Relaxed structures from a DFT study of interstitial H near the interface of Si3N4 on the polar faces of GaN

They can include metastable forms and reference structures, such as a clean host or a free molecule. Learned potentials proposed many of the starting structures, and made any amorphous part.

A periodic cell (Ga75H22N146Si50, charge -1), relaxed in r2SCAN:
293
Lattice="11.4786 0 0 -0.4415 11.4701 0 -0.2932 -0.2245 23.9293" pbc="T T T"
H 7.469 10.592 0.048
N 10.114 1.308 0.488
N 0.044 6.654 0.539
N 9.192 4.421 0.703
N 6.984 1.992 0.841
N 6.143 4.999 0.767
N 2.167 8.88 0.846
N 10.529 9.679 0.8
N 4.291 11.103 0.799
N 1.676 0.464 0.867
N 3.852 2.727 0.851
N 0.826 3.608 0.876
N 3.079 5.803 0.894
N 8.317 7.377 0.936
N 5.274 8.105 0.901
N 7.435 10.459 1.054
Ga 0.377 1.721 1.338
Ga 8.739 2.518 1.263
Ga 10.139 7.869 1.34
Ga 5.694 3.198 1.424
Ga 10.964 4.885 1.417
Ga 4.778 6.29 1.413
Ga 1.79 7.047 1.369
Ga 0.837 10.211 1.396
Ga 9.246 11.053 1.35
Ga 6.521 0.298 1.461
Ga 3.369 0.923 1.467
Ga 2.616 4.108 1.49
Ga 7.861 5.586 1.453
Ga 7.019 8.661 1.524
Ga 3.922 9.352 1.509
N 0.359 1.771 3.345
N 8.794 2.531 3.301
N 10.974 4.855 3.347
N 10.118 7.874 3.315
N 9.236 10.968 3.338
N 6.53 0.219 3.423
N 3.477 0.971 3.421
N 5.655 3.288 3.389
N 2.587 4.027 3.434
N 7.881 5.575 3.385
N 4.829 6.344 3.393
N 1.699 7.111 3.361
N 7.011 8.646 3.449
N 3.913 9.383 3.428
N 0.822 10.146 3.375
Ga 1.679 0.479 3.986
Ga 10.098 1.271 4.005
Ga 7.016 2.021 3.965
Ga 3.909 2.755 4.043
Ga 0.811 3.534 3.998
Ga 9.215 4.293 3.986
Ga 6.113 5.056 4.025
Ga 3.038 5.834 3.986
Ga -0.048 6.624 4.016
Ga 8.356 7.365 4.003
Ga 2.125 8.883 4.027
Ga 10.537 9.67 3.985
Ga 7.464 10.454 4.006
Ga 5.247 8.11 4.054
Ga 4.345 11.178 4.066
N 7.01 2.006 5.945
N 9.22 4.297 5.945
N 10.535 9.665 5.95
N 1.69 0.477 5.969
N 10.099 1.247 5.976
N 3.907 2.76 5.996
N 0.815 3.531 5.962
N 6.121 5.053 5.972
N 3.029 5.827 5.957
N -0.062 6.602 5.97
N 8.348 7.366 5.956
N 5.235 8.116 5.995
N 2.134 8.894 5.98
N 7.458 10.434 5.967
N 4.345 11.177 6.013
Ga 6.564 0.227 6.602
Ga 3.448 0.982 6.628
Ga 0.385 1.753 6.629
Ga 8.766 2.514 6.591
Ga 5.679 3.263 6.599
Ga 2.581 4.044 6.603
Ga 10.985 4.807 6.594
Ga 7.89 5.576 6.564
Ga 4.791 6.321 6.602
Ga 1.716 7.104 6.597
Ga 10.106 7.896 6.602
Ga 7.011 8.645 6.578
Ga 3.9 9.387 6.615
Ga 0.813 10.171 6.625
Ga 9.22 10.931 6.612
N 8.761 2.512 8.548
N 10.996 4.805 8.55
N 7.884 5.582 8.506
N 1.72 7.103 8.541
N 7.001 8.641 8.526
N 6.55 0.208 8.568
N 3.448 0.98 8.586
N 0.393 1.743 8.607
N 5.67 3.252 8.553
N 2.581 4.034 8.565
N 4.792 6.303 8.552
N 10.112 7.918 8.556
N 3.896 9.37 8.557
N 0.82 10.163 8.6
N 9.218 10.923 8.578
Ga 9.208 4.316 9.131
Ga -0.052 6.615 9.141
Ga 8.338 7.368 9.125
Ga 5.238 8.097 9.144
Ga 10.089 1.242 9.199
Ga 6.996 1.992 9.193
Ga 3.9 2.765 9.221
Ga 0.837 3.529 9.246
Ga 6.133 5.032 9.161
Ga 3.017 5.815 9.202
Ga 2.137 8.873 9.225
Ga 7.447 10.411 9.192
Ga 4.322 11.155 9.181
Ga 1.71 0.457 9.29
Ga 10.548 9.694 9.288
N 8.347 7.385 11.041
N 10.065 1.251 11.141
N 9.2 4.349 11.056
N 6.145 4.993 11.113
N 3.007 5.811 11.148
N -0.058 6.644 11.062
N 5.248 8.055 11.081
N 4.279 11.103 11.118
N 6.995 1.968 11.162
N 3.898 2.766 11.177
N 0.83 3.536 11.245
N 2.148 8.841 11.182
N 7.431 10.402 11.162
N 1.72 0.437 11.272
N 10.556 9.752 11.323
Ga 6.478 0.163 11.723
Ga 8.775 2.573 11.7
Ga 10.962 4.876 11.657
Ga 7.874 5.631 11.722
Ga 4.799 6.259 11.709
Ga 10.093 7.907 11.737
Ga 7 8.595 11.708
Ga 5.67 3.225 11.78
Ga 1.677 7.059 11.818
Ga 3.934 9.291 11.756
Ga 3.492 0.973 11.869
Ga 0.352 1.719 11.857
Ga 2.606 4.061 11.929
Ga 9.128 11.008 11.875
Ga 0.932 10.111 12.015
H 3.762 1.121 13.449
H 0.207 1.519 13.393
N 6.103 -0.009 13.554
N 8.941 2.951 13.553
N 10.793 5.201 13.587
N 8.082 5.776 13.638
N 5.014 6.1 13.605
N 9.995 7.821 13.633
N 6.983 8.282 13.595
N 1.401 7.125 13.738
N 4.058 8.68 13.744
N 2.957 4.271 13.801
N 9.023 -0.011 13.936
N 5.583 3.13 13.866
H -0.015 4.536 14.007
N 1.567 9.811 13.956
H 6.555 3.375 14.09
Si 9.151 4.572 14.086
H 4.262 9.615 14.132
Si 8.399 7.42 14.156
Si 5.495 7.609 14.198
Si -0.218 6.837 14.267
H 0.453 2.651 14.448
Si 4.562 4.643 14.359
Si 2.383 8.332 14.484
H 9.324 10.964 14.486
Si 5.595 1.319 14.586
Si 6.958 11.166 14.628
Si 8.834 1.71 14.712
N 0.555 3.396 15.142
N 7.256 1.367 15.285
Si 2.178 3.897 15.268
Si 0.887 10.586 15.25
N 1.515 0.793 15.504
N 10.662 10.629 15.669
N 3.366 2.722 15.845
N 9.21 4.32 15.751
N 4.652 0.442 15.908
N 10.103 1.829 15.897
N 5.689 7.644 15.906
N 8.464 7.851 15.861
N 6.588 10.167 15.937
N -0.385 6.785 16.012
N 4.715 4.812 16.087
Si 10.623 3.45 16.173
N 2.8 8.032 16.167
Si -0.11 0.786 16.283
Si 3.013 1.163 16.284
H 9.061 5.11 16.366
N 1.958 5.249 16.393
Si 7.034 8.579 16.455
Si 9.803 7.57 16.901
Si 4.369 7.914 16.903
N 1.276 10.007 16.884
Si 5.268 10.851 16.936
Si 4.54 3.32 16.983
H 6.426 2.037 17.09
Si 3.451 5.374 17.203
Si 0.505 5.748 17.153
Si -0.376 10.178 17.296
N 4.237 9.563 17.53
N 11.091 4.204 17.606
Si 2.502 9.16 17.603
N 5.685 2.335 17.729
H 6.836 5.972 17.763
N 2.58 1.338 17.929
N 10.287 8.901 17.942
N -0.147 0.294 17.994
N 9.404 6.408 18.08
N 4.069 6.678 18.094
N 6.822 0.09 18.206
N 3.497 3.982 18.196
N 7.063 8.746 18.163
H 2.016 0.607 18.337
H 8.727 2.149 18.628
N 0.6 6.75 18.582
Si 7.924 5.935 18.753
Si 2.684 2.71 18.95
Si 7.34 10.333 18.93
N 9.655 2.195 19.038
Si 10.079 3.87 19.045
Si 5.873 1.251 19.181
N 8.369 4.389 19.327
N 2.087 8.858 19.331
Si 10.351 0.681 19.407
Si 10.564 6.502 19.378
N 8.954 10.666 19.489
Si 10.071 9.284 19.647
Si 6.484 8.07 19.719
Si 4.272 6.239 19.823
Si 1.604 7.271 19.934
N 4.955 -0.119 19.981
N 1.33 3.034 19.981
N 3.858 2.249 20.097
N 10.948 4.964 20.071
N 5.425 4.868 20.162
N 7.48 6.786 20.195
N 2.564 5.859 20.25
N 9.859 7.754 20.32
N 4.872 7.873 20.276
N 6.412 2.449 20.377
N 6.627 9.675 20.356
N 2.11 0.325 20.526
Si 7.145 4.007 20.455
Si 1.149 4.659 20.621
N -0.073 9.897 20.594
Si 1.673 10.068 20.587
Si 3.755 0.702 20.817
Si 4.915 3.337 20.763
Si 4.736 9.671 20.824
N 10.944 0.981 21.093
Si 1.093 1.612 21.074
H -0.437 10.725 21.093
Si 8.666 7.242 21.461
N 0.697 7.381 21.533
H 0.139 8.234 21.488
N 3.075 9.854 21.683
H 8.465 2.04 21.768
Si 7.189 9.857 22.012
N 7.403 4.321 22.179
N 0.874 4.877 22.332
N 9.594 5.985 22.348
N 8.408 -0.123 22.365
H 7.597 0.497 22.448
Si 9.618 1.366 22.391
N 4.543 3.61 22.421
N 8.052 8.469 22.395
N 5.447 10.002 22.438
N 4.077 0.908 22.488
N 1.704 2.311 22.547
N 10.288 3.123 22.608
H 5.49 6.103 22.554
Si -0.131 6.24 22.641
Si 9.043 4.371 22.848
Si 5.815 4.716 22.942
Si 4.018 10.783 22.975
Si 3.444 2.39 23.057
Si 0.455 3.406 23.077
H 10.182 9.466 23.708
H 7.969 7.355 23.847
H 5.011 7.954 23.811
H 1.934 8.66 23.753

A periodic cell (Ga75H22N146Si50, charge -1), relaxed in r2SCAN:
293
Lattice="11.4786 0 0 -0.4415 11.4701 0 -0.2932 -0.2245 23.9293" pbc="T T T"
H 7.288 10.414 0.065
N 0.021 6.633 0.547
N 10.039 1.298 0.701
N 9.173 4.403 0.708
N 3.812 2.723 0.835
N 0.766 3.562 0.843
N 6.114 4.988 0.768
N 10.498 9.666 0.841
N 4.279 11.103 0.793
N 1.649 0.465 0.927
N 6.946 1.991 0.857
N 3.041 5.789 0.885
N 8.286 7.369 0.935
N 5.243 8.093 0.904
N 2.138 8.877 0.852
N 7.397 10.428 1.066
Ga 8.69 2.509 1.334
Ga 0.334 1.695 1.422
Ga 5.65 3.19 1.43
Ga 10.943 4.865 1.418
Ga 4.74 6.274 1.414
Ga 1.764 7.042 1.372
Ga 10.117 7.854 1.35
Ga 0.807 10.205 1.414
Ga 9.201 11.018 1.422
Ga 6.501 0.294 1.478
Ga 3.349 0.919 1.474
Ga 2.56 4.091 1.466
Ga 7.838 5.57 1.453
Ga 3.893 9.353 1.503
Ga 6.981 8.634 1.56
N 10.952 4.84 3.349
N 10.092 7.856 3.324
N 6.511 0.209 3.438
N 3.461 0.963 3.43
N 0.335 1.76 3.402
N 8.752 2.53 3.355
N 5.623 3.281 3.395
N 2.553 4.015 3.419
N 7.858 5.565 3.385
N 4.801 6.331 3.391
N 1.677 7.101 3.364
N 3.891 9.377 3.426
N 0.796 10.133 3.394
N 9.198 10.942 3.388
N 6.984 8.626 3.473
Ga 1.664 0.465 4.003
Ga 10.064 1.259 4.031
Ga 6.979 2.014 3.992
Ga 3.878 2.75 4.047
Ga 0.788 3.527 4.02
Ga 9.192 4.289 4.005
Ga 6.088 5.047 4.027
Ga 3.011 5.818 3.983
Ga -0.068 6.609 4.02
Ga 8.335 7.349 4.018
Ga 2.105 8.873 4.034
Ga 10.515 9.651 4.007
Ga 7.43 10.436 4.039
Ga 5.215 8.096 4.062
Ga 4.324 11.17 4.074
N 1.677 0.467 5.984
N 10.08 1.237 5.997
N 6.987 1.998 5.965
N 3.887 2.755 6
N 0.8 3.526 5.978
N 9.205 4.294 5.96
N 6.105 5.046 5.974
N 3.013 5.816 5.955
N -0.076 6.593 5.973
N 8.333 7.357 5.966
N 5.216 8.106 6.001
N 2.121 8.884 5.985
N 10.52 9.654 5.967
N 7.437 10.424 5.991
N 4.328 11.169 6.02
Ga 6.544 0.219 6.618
Ga 3.433 0.976 6.637
Ga 0.371 1.744 6.638
Ga 8.748 2.508 6.601
Ga 5.658 3.258 6.607
Ga 2.566 4.038 6.613
Ga 10.971 4.802 6.606
Ga 7.873 5.569 6.575
Ga 4.774 6.311 6.605
Ga 1.703 7.094 6.598
Ga 10.094 7.885 6.613
Ga 6.993 8.633 6.589
Ga 3.885 9.38 6.622
Ga 0.801 10.161 6.635
Ga 9.205 10.92 6.625
N 7.875 5.577 8.512
N 1.714 7.096 8.542
N 6.994 8.634 8.533
N 6.541 0.202 8.579
N 3.442 0.976 8.593
N 0.387 1.738 8.614
N 8.753 2.509 8.555
N 5.66 3.249 8.558
N 2.574 4.029 8.572
N 10.99 4.8 8.559
N 4.785 6.299 8.554
N 10.106 7.911 8.564
N 3.89 9.365 8.562
N 0.815 10.157 8.608
N 9.211 10.916 8.587
Ga 9.201 4.313 9.135
Ga -0.055 6.61 9.148
Ga 8.332 7.363 9.132
Ga 5.232 8.091 9.148
Ga 10.083 1.237 9.202
Ga 6.987 1.988 9.195
Ga 3.893 2.759 9.228
Ga 6.125 5.028 9.165
Ga 3.012 5.81 9.205
Ga 2.133 8.865 9.228
Ga 7.441 10.405 9.197
Ga 4.313 11.149 9.189
Ga 1.704 0.451 9.297
Ga 0.831 3.523 9.253
Ga 10.544 9.687 9.294
N 8.351 7.383 11.046
N 10.066 1.25 11.141
N 9.202 4.352 11.057
N 6.147 4.991 11.115
N 3.012 5.809 11.149
N -0.053 6.642 11.066
N 5.254 8.056 11.082
N 4.279 11.099 11.124
N 6.994 1.966 11.16
N 3.899 2.762 11.18
N 0.834 3.535 11.25
N 2.154 8.834 11.181
N 7.434 10.4 11.162
N 1.72 0.434 11.278
N 10.56 9.749 11.326
Ga 6.481 0.161 11.72
Ga 8.775 2.574 11.691
Ga 10.965 4.874 11.659
Ga 7.875 5.63 11.727
Ga 4.804 6.262 11.707
Ga 10.099 7.904 11.74
Ga 7.007 8.595 11.71
Ga 5.672 3.223 11.779
Ga 1.683 7.055 11.821
Ga 3.938 9.288 11.76
Ga 3.493 0.97 11.877
Ga 0.352 1.718 11.859
Ga 2.612 4.06 11.93
Ga 9.132 11.006 11.875
Ga 0.94 10.105 12.013
H 0.2 1.533 13.394
H 3.767 1.122 13.45
N 8.941 2.96 13.538
N 6.121 -0.005 13.551
N 10.805 5.199 13.589
N 8.095 5.781 13.642
N 5.038 6.11 13.597
N 10.015 7.819 13.635
N 7.006 8.29 13.597
N 1.42 7.116 13.743
N 4.083 8.676 13.745
N 2.98 4.286 13.796
N 9.042 -0.013 13.919
N 5.605 3.135 13.86
N 1.613 9.8 13.936
H 0 4.536 14.004
H 6.58 3.382 14.071
Si 9.161 4.573 14.086
H 4.278 9.614 14.131
Si 8.419 7.424 14.159
Si 5.52 7.614 14.199
Si 4.587 4.654 14.348
Si -0.201 6.834 14.27
H 0.49 2.672 14.437
Si 2.41 8.321 14.482
H 9.35 10.965 14.464
Si 5.628 1.328 14.582
Si 6.981 11.166 14.619
Si 8.857 1.712 14.688
N 0.59 3.405 15.143
Si 0.94 10.586 15.223
N 7.286 1.369 15.274
Si 2.212 3.913 15.268
N 1.567 0.796 15.455
N 10.71 10.626 15.606
N 10.142 1.834 15.843
N 3.41 2.744 15.834
N 9.224 4.314 15.75
N 4.685 0.46 15.899
N 5.715 7.652 15.907
N 8.488 7.855 15.863
N 6.614 10.172 15.932
N -0.362 6.785 16.015
N 4.752 4.841 16.071
Si -0.068 0.79 16.209
Si 10.647 3.453 16.162
N 2.828 8.028 16.169
Si 3.05 1.18 16.256
H 9.076 5.106 16.363
N 1.992 5.254 16.403
Si 7.059 8.587 16.455
Si 9.829 7.578 16.902
Si 4.398 7.93 16.907
N 1.308 10.017 16.867
Si 5.294 10.866 16.929
Si 4.596 3.347 16.96
H 6.48 2.055 17.072
Si 3.494 5.396 17.198
Si 0.533 5.75 17.155
Si -0.354 10.193 17.249
N 4.258 9.58 17.52
N -0.372 4.218 17.592
Si 2.523 9.166 17.599
N 5.747 2.371 17.709
H 6.837 6.037 17.828
N -0.125 0.318 17.903
N 2.607 1.362 17.893
N 10.328 8.915 17.921
N 9.42 6.428 18.09
N 4.103 6.697 18.104
N 6.846 0.116 18.182
N 3.57 4.006 18.183
N 7.09 8.767 18.163
H 2.055 0.63 18.315
H 8.724 2.184 18.414
N 0.627 6.743 18.592
Si 7.945 5.988 18.795
N 9.606 2.22 18.915
Si 2.758 2.729 18.91
Si 7.385 10.368 18.895
Si 10.067 3.884 19.013
Si 5.895 1.283 19.168
Si 10.371 0.739 19.293
N 8.378 4.434 19.346
N 2.124 8.85 19.332
Si 10.589 6.501 19.383
N 9.002 10.693 19.432
Si 10.123 9.313 19.631
Si 6.529 8.123 19.732
Si 4.307 6.269 19.834
Si 1.626 7.271 19.944
N 5.015 -0.115 19.975
N 3.956 2.229 20.024
N 1.44 3.073 19.95
N 10.96 4.947 20.059
N 5.457 4.885 20.177
N 7.517 6.848 20.245
N 2.596 5.873 20.277
N 9.913 7.776 20.316
N 4.92 7.914 20.283
N 6.684 9.739 20.345
N 6.46 2.456 20.388
N 2.187 0.324 20.467
Si 7.155 4.024 20.452
Si 1.17 4.655 20.613
N -0.024 9.92 20.583
Si 1.722 10.073 20.576
Si 3.811 0.704 20.794
N 11.028 1.057 20.848
Si 4.943 3.342 20.759
Si 4.8 9.715 20.826
Si 1.141 1.614 20.955
H -0.367 10.813 20.979
Si 8.716 7.331 21.478
H 0.163 8.213 21.529
N 0.71 7.352 21.56
N 3.138 9.867 21.685
Si 7.282 10.039 21.967
N 8.438 0.174 22.227
N 7.379 4.277 22.193
H 7.652 0.824 22.313
N 0.788 4.799 22.323
N 9.568 5.965 22.349
N 4.509 3.617 22.402
N 8.198 8.668 22.361
N 5.533 10.111 22.431
N 4.091 0.931 22.471
N 1.672 2.263 22.5
Si 9.96 1.034 22.616
N 10.161 2.924 22.584
H 5.503 6.1 22.558
Si -0.154 6.205 22.649
H 11.01 0.045 22.944
Si 8.997 4.311 22.856
Si 5.79 4.703 22.943
Si 3.408 2.386 23.039
Si 0.38 3.304 23.037
Si 4.054 10.815 22.969
H 10.133 9.473 23.75
H 4.992 7.934 23.814
H 1.899 8.659 23.759
H 7.944 7.322 23.852

A periodic cell (Ga75H22N146Si50, charge -1), relaxed in r2SCAN:
293
Lattice="11.4786 0 0 -0.4415 11.4701 0 -0.2932 -0.2245 23.9293" pbc="T T T"
H 7.299 10.29 0.032
N 10.177 1.22 0.433
N 0.047 6.631 0.552
N 9.202 4.408 0.689
N 7.034 1.957 0.813
N 0.756 3.562 0.83
N 6.164 4.981 0.781
N 2.18 8.87 0.847
N 10.556 9.633 0.798
N 4.321 11.088 0.798
N 1.714 0.424 0.904
N 3.907 2.651 0.934
N 8.323 7.355 0.942
N 5.295 8.089 0.905
N 3.085 5.838 0.975
N 7.443 10.402 1.024
Ga 8.772 2.496 1.248
Ga 0.427 1.682 1.346
Ga 9.255 10.978 1.323
Ga 6.545 0.27 1.444
Ga 5.719 3.154 1.411
Ga 2.626 4.08 1.377
Ga 10.973 4.872 1.421
Ga 4.799 6.272 1.433
Ga 1.786 7.055 1.393
Ga 10.151 7.837 1.355
Ga 0.856 10.183 1.412
Ga 3.409 0.892 1.487
Ga 7.87 5.556 1.474
Ga 3.937 9.339 1.494
Ga 7.022 8.618 1.571
N 0.367 1.743 3.342
N 8.817 2.505 3.278
N 10.981 4.836 3.346
N 10.116 7.848 3.321
N 9.237 10.939 3.308
N 6.549 0.193 3.407
N 3.489 0.936 3.447
N 5.682 3.261 3.386
N 2.583 4.003 3.386
N 7.897 5.55 3.396
N 4.848 6.319 3.408
N 1.693 7.102 3.379
N 3.924 9.361 3.421
N 0.824 10.118 3.387
N 7.019 8.615 3.476
Ga 3.038 5.8 3.949
Ga 1.692 0.453 3.988
Ga 10.111 1.24 3.995
Ga 7.03 1.994 3.959
Ga 3.912 2.741 4.009
Ga 0.829 3.513 3.983
Ga 9.231 4.265 3.987
Ga 6.123 5.024 4.03
Ga -0.044 6.602 4.026
Ga 8.365 7.334 4.024
Ga 2.137 8.865 4.036
Ga 10.541 9.645 3.986
Ga 7.472 10.431 4.011
Ga 5.244 8.084 4.067
Ga 4.361 11.154 4.067
N 7.019 1.983 5.939
N 9.225 4.273 5.943
N 3.031 5.806 5.939
N 10.536 9.646 5.949
N 1.693 0.456 5.971
N 10.102 1.222 5.965
N 3.912 2.745 5.978
N 0.819 3.51 5.953
N 6.128 5.031 5.976
N -0.061 6.582 5.976
N 8.352 7.344 5.969
N 5.237 8.097 6.004
N 2.14 8.877 5.986
N 7.465 10.413 5.967
N 4.356 11.156 6.015
Ga 6.57 0.208 6.603
Ga 3.454 0.968 6.614
Ga 0.39 1.734 6.623
Ga 8.772 2.491 6.589
Ga 5.681 3.24 6.588
Ga 2.587 4.025 6.589
Ga 10.991 4.785 6.592
Ga 7.894 5.551 6.568
Ga 4.789 6.297 6.594
Ga 1.724 7.081 6.59
Ga 10.111 7.877 6.609
Ga 7.013 8.625 6.581
Ga 3.904 9.371 6.62
Ga 0.817 10.152 6.625
Ga 9.225 10.912 6.615
N 8.763 2.495 8.545
N 5.671 3.234 8.546
N 10.996 4.789 8.548
N 7.885 5.565 8.508
N 4.791 6.287 8.548
N 1.721 7.087 8.538
N 7 8.626 8.527
N 6.552 0.193 8.568
N 3.449 0.966 8.578
N 0.392 1.728 8.602
N 2.581 4.018 8.557
N 10.112 7.904 8.56
N 3.895 9.355 8.561
N 0.819 10.148 8.6
N 9.218 10.908 8.578
Ga 9.209 4.299 9.129
Ga -0.05 6.599 9.139
Ga 8.337 7.353 9.124
Ga 5.236 8.079 9.141
Ga 10.09 1.227 9.198
Ga 6.995 1.978 9.19
Ga 3.9 2.75 9.213
Ga 0.838 3.513 9.241
Ga 6.13 5.015 9.154
Ga 3.016 5.798 9.197
Ga 2.136 8.857 9.224
Ga 7.447 10.396 9.192
Ga 4.32 11.142 9.176
Ga 1.711 0.443 9.284
Ga 10.549 9.679 9.289
N 8.342 7.376 11.04
N 10.061 1.24 11.14
N 9.196 4.339 11.054
N 6.139 4.982 11.108
N 3.002 5.8 11.144
N -0.062 6.633 11.06
N 5.242 8.044 11.079
N 4.274 11.092 11.114
N 6.99 1.958 11.159
N 3.894 2.756 11.171
N 0.825 3.525 11.241
N 2.142 8.83 11.182
N 7.428 10.391 11.161
N 1.718 0.426 11.27
N 10.553 9.741 11.324
Ga 6.473 0.152 11.717
Ga 8.77 2.562 11.696
Ga 10.958 4.865 11.654
Ga 7.868 5.621 11.715
Ga 4.794 6.248 11.704
Ga 10.088 7.896 11.735
Ga 6.994 8.584 11.705
Ga 5.665 3.216 11.777
Ga 1.672 7.048 11.818
Ga 3.928 9.28 11.751
Ga 3.49 0.964 11.864
Ga 0.35 1.709 11.854
Ga 2.6 4.05 11.923
Ga 9.123 10.997 11.874
Ga 0.928 10.102 12.014
H 3.769 1.122 13.446
H 0.203 1.512 13.39
N 6.091 -0.019 13.546
N 8.93 2.946 13.547
N 10.781 5.196 13.585
N 8.07 5.772 13.632
N 5.004 6.094 13.6
N 9.984 7.816 13.631
N 6.97 8.275 13.593
N 1.389 7.122 13.739
N 4.047 8.672 13.743
N 2.94 4.272 13.796
N 9.011 -0.017 13.933
N 5.568 3.127 13.864
H -0.028 4.53 14.005
N 1.561 9.809 13.96
H 6.539 3.373 14.092
Si 9.137 4.567 14.08
H 4.252 9.608 14.127
Si 8.387 7.415 14.151
Si 5.482 7.602 14.196
Si -0.231 6.831 14.266
H 0.438 2.648 14.444
Si 4.545 4.641 14.357
Si 2.372 8.327 14.484
H 9.312 10.959 14.484
Si 5.576 1.313 14.572
Si 6.945 11.16 14.622
Si 8.818 1.705 14.706
N 0.538 3.392 15.14
N 7.24 1.362 15.274
Si 2.161 3.898 15.263
Si 0.883 10.587 15.254
N 1.504 0.794 15.505
N 9.188 4.316 15.745
N 10.657 10.628 15.667
N 3.349 2.727 15.839
N 4.633 0.44 15.895
N 10.086 1.825 15.891
N 5.672 7.637 15.905
N 8.449 7.852 15.857
N 6.569 10.159 15.929
N -0.403 6.781 16.012
N 4.693 4.821 16.086
Si 10.601 3.447 16.164
N 2.786 8.029 16.169
Si -0.122 0.789 16.275
Si 3.002 1.168 16.282
H 9.032 5.103 16.361
N 1.937 5.249 16.389
Si 7.015 8.572 16.449
Si 9.789 7.575 16.896
Si 4.356 7.913 16.907
N 1.271 10.016 16.896
Si 5.244 10.851 16.919
Si 4.514 3.329 16.981
H 6.399 2.046 17.068
Si 3.429 5.383 17.203
Si 0.486 5.741 17.152
Si -0.383 10.186 17.294
N 4.223 9.564 17.532
N 11.06 4.2 17.599
Si 2.488 9.15 17.611
N 5.664 2.342 17.715
H 6.792 6.047 17.831
N 2.588 1.348 17.929
N 10.286 8.902 17.933
N -0.178 0.302 17.989
N 9.379 6.427 18.083
N 4.045 6.685 18.105
N 6.806 0.098 18.174
N 3.471 3.99 18.189
N 7.043 8.743 18.159
H 2.092 0.59 18.373
N 0.588 6.731 18.588
H 8.663 2.155 18.656
Si 7.904 5.991 18.791
Si 7.323 10.336 18.88
Si 2.659 2.723 18.952
Si 10.033 3.874 19.027
N 9.596 2.196 19.055
Si 5.879 1.26 19.16
N 8.337 4.423 19.311
N 2.086 8.831 19.339
Si 10.293 0.668 19.381
Si 10.546 6.496 19.372
N 8.932 10.645 19.47
Si 10.081 9.281 19.637
Si 6.46 8.108 19.739
Si 4.263 6.243 19.836
Si 1.592 7.244 19.948
N 4.933 -0.045 19.983
N 1.266 3.001 19.955
N 3.797 2.316 20.144
N 10.897 4.956 20.061
N 5.423 4.876 20.152
N 7.48 6.854 20.248
N 6.425 2.452 20.341
N 2.545 5.831 20.273
N 9.877 7.756 20.315
N 4.859 7.901 20.293
N 6.593 9.744 20.322
Si 7.118 4.025 20.427
N 2.104 0.307 20.46
Si 1.087 4.617 20.612
N -0.058 9.871 20.591
Si 1.692 10.061 20.576
Si 3.719 0.763 20.844
Si 4.927 3.334 20.783
Si 4.737 9.752 20.825
Si 1.039 1.543 21.024
N 10.896 0.899 21.065
H -0.426 10.691 21.09
Si 8.675 7.366 21.477
H 0.15 8.211 21.519
N 0.693 7.347 21.559
N 3.101 9.894 21.686
Si 7.214 10.095 21.922
N 8.326 0.276 22.152
N 7.396 4.305 22.155
N 0.719 4.79 22.31
N 8.169 8.745 22.315
N 4.695 3.553 22.44
N 9.545 6.033 22.375
N 5.489 10.177 22.412
H 7.531 0.818 22.512
N 3.959 0.991 22.519
Si 9.773 1.245 22.475
N 1.474 2.115 22.538
N 10.074 3.012 22.506
H 5.543 6.114 22.582
Si -0.165 6.22 22.657
Si 8.977 4.388 22.833
Si 0.341 3.292 23.027
Si 5.841 4.709 22.952
Si 4.01 10.893 22.973
Si 3.323 2.575 23.119
H 2.627 3.893 23.329
H 10.208 9.401 23.705
H 5.04 7.917 23.814
H 1.938 8.646 23.754
H 7.969 7.275 23.86
